Relaxed crystal structures

NbCo6Al5 (Cmmm), relaxed in r2SCAN:
{"group": "Cmmm", "cell": {"a": 4.118, "b": 12.365, "c": 5.672}, "sites": [["Nb", "2a", 0, 0, 0], ["Co", "4l", 0, 0.5, 0.2537], ["Co", "8n", 0, 0.1671, 0.2528], ["Al", "2d", 0, 0, 0.5], ["Al", "4i", 0, 0.3303, 0], ["Al", "4j", 0, 0.3333, 0.5]]}

Co6Al5Ge (Cmmm), relaxed in r2SCAN:
{"group": "Cmmm", "cell": {"a": 4.049, "b": 12.151, "c": 5.579}, "sites": [["Co", "4k", 0, 0, 0.255], ["Co", "8n", 0, 0.3354, 0.2515], ["Al", "2b", 0.5, 0, 0], ["Al", "4i", 0, 0.1671, 0], ["Al", "4j", 0, 0.1701, 0.5], ["Ge", "2c", 0.5, 0, 0.5]]}

Co4Al3Si (Im-3m), relaxed in r2SCAN:
{"group": "Im-3m", "cell": {"a": 5.622}, "sites": [["Si", "2a", 0, 0, 0], ["Al", "6b", 0, 0.5, 0.5], ["Co", "8c", 0.25, 0.25, 0.25]]}

Ni2Al3 (I4/mmm), relaxed in r2SCAN:
{"group": "I4/mmm", "cell": {"a": 2.96, "c": 14.227}, "sites": [["Ni", "4e", 0, 0, 0.3978], ["Al", "2a", 0, 0, 0], ["Al", "4e", 0, 0, 0.1895]]}
